Relaxed structures: I4/mmm Sr3Ti2O7(001) on Pm-3m SrTiO3(100)

1 cell of Sr3Ti2O7(001) on 1 of SrTiO3(100), with [100] along [010]; the film is strained by +0.1% and +0.1% in the plane and +0.1% along its normal. The learned potential PET-MAD placed the film on the substrate, for up to three pairs of terminations. DFT then relaxed up to 6 Å on each side of the interface, with the rest of the substrate held and the rest of the film rigid, and the same atoms of each slab alone.

The interface (29 O, 11 Sr and 9 Ti atoms), relaxed in r2SCAN+rVV10:
49
Lattice="3.902 0 0 0 3.902 0 0 0 51.2" pbc="T T F"
O 1.948 1.948 6.887
Sr 0.004 0.002 7.096
O 3.901 1.949 8.833
Ti 1.952 1.952 8.787
O 1.95 3.9 8.832
Sr 0.002 0.001 10.841
O 1.95 1.949 10.799
O 1.951 0 12.733
O 0 1.951 12.733
Ti 1.951 1.951 12.733
Sr 0 0 14.684
O 1.951 1.951 14.684
O 1.951 0 16.636
O 0 1.951 16.636
Ti 1.951 1.951 16.636
Sr 0 0 18.587
O 1.951 1.951 18.587
O 1.941 0.003 20.532
Ti 1.962 1.95 20.532
O 3.894 1.954 20.532
O 1.941 1.957 22.478
Sr 0.011 3.897 22.476
O 1.934 0.013 24.424
Ti 1.974 1.933 24.424
O 3.886 1.965 24.424
O 1.937 1.961 26.371
Sr 0.015 3.894 26.366
O 1.933 0.01 28.317
Ti 1.975 1.942 28.321
O 3.885 1.962 28.317
Sr 0.007 3.901 30.238
O 1.941 1.958 30.265
O 1.945 0.004 32.213
Ti 1.946 1.955 32.241
O 3.897 1.954 32.212
Sr 3.897 0.004 34.011
O 1.946 1.955 34.198
O 3.897 0.004 36.491
Sr 1.946 1.955 36.678
Ti 3.897 0.004 38.448
O 1.946 0.004 38.477
O 3.896 1.955 38.476
O 3.896 0.002 40.414
Sr 1.95 1.956 40.399
O 1.945 0.003 42.38
Ti 3.901 0.006 42.421
O 3.896 1.954 42.381
Sr 1.953 1.958 44.124
O 3.894 0.002 44.328

The strained slab of I4/mmm Sr3Ti2O7(001) alone (14 O, 6 Sr and 4 Ti atoms), relaxed in r2SCAN+rVV10:
24
Lattice="3.902 0 0 0 3.902 0 0 0 32" pbc="T T F"
O 1.95 1.954 7.013
Sr 3.901 0.003 7.218
Ti 1.951 1.954 8.925
O 1.949 0.003 8.963
O 3.9 1.954 8.964
Sr 3.901 0.004 10.939
O 1.95 1.954 10.923
O 1.95 0.003 12.867
Ti 1.95 1.954 12.895
O 3.901 1.954 12.867
Sr 3.901 0.003 14.666
O 1.95 1.954 14.853
O 3.901 0.003 17.145
Sr 1.95 1.954 17.332
O 1.951 0.003 19.132
Ti 3.901 0.003 19.102
O 3.9 1.954 19.13
O 3.9 0.001 21.069
Sr 1.954 1.955 21.053
O 1.949 0.001 23.035
O 3.901 1.952 23.036
Ti 0.004 0.005 23.075
Sr 1.958 1.957 24.778
O 3.898 0.001 24.982

The interface (29 O, 11 Sr and 9 Ti atoms), relaxed in r2SCAN+rVV10:
49
Lattice="3.902 0 0 0 3.902 0 0 0 51.2" pbc="T T F"
O 1.989 0.035 6.702
O 0.046 1.979 6.708
Ti 1.89 1.905 6.795
Sr 3.867 3.886 8.536
O 1.97 1.957 8.636
O 1.979 0.001 10.587
Ti 1.908 1.948 10.604
O 0.022 1.952 10.586
Sr 0 0 12.526
O 1.951 1.951 12.526
O 1.951 0 14.476
O 0 1.951 14.476
Ti 1.951 1.951 14.476
Sr 0 0 16.427
O 1.951 1.951 16.427
O 1.951 0 18.378
O 0 1.951 18.378
Ti 1.951 1.951 18.378
O 1.95 1.952 20.322
Sr 0.001 3.902 20.292
O 1.95 0.001 22.268
Ti 1.953 1.95 22.303
O 3.901 1.952 22.268
Sr 0.001 0 24.048
O 1.95 1.952 24.246
O 3.901 0 26.52
Sr 1.951 1.952 26.714
Ti 0.001 0.002 28.468
O 1.95 0 28.498
O 3.901 1.951 28.498
O 3.901 0 30.444
Sr 1.951 1.952 30.446
O 1.95 0 32.389
Ti 3.901 0.001 32.417
O 3.901 1.952 32.389
Sr 1.95 1.951 34.188
O 3.901 0 34.375
O 1.95 1.951 36.667
Sr 3.901 0 36.854
Ti 1.95 1.952 38.624
O 1.949 0.001 38.652
O 0 1.951 38.654
Sr 0.003 0.001 40.575
O 1.949 1.949 40.591
O 3.9 1.95 42.557
Ti 1.955 1.953 42.597
O 1.95 3.901 42.558
Sr 0.006 0.003 44.3
O 1.947 1.949 44.504
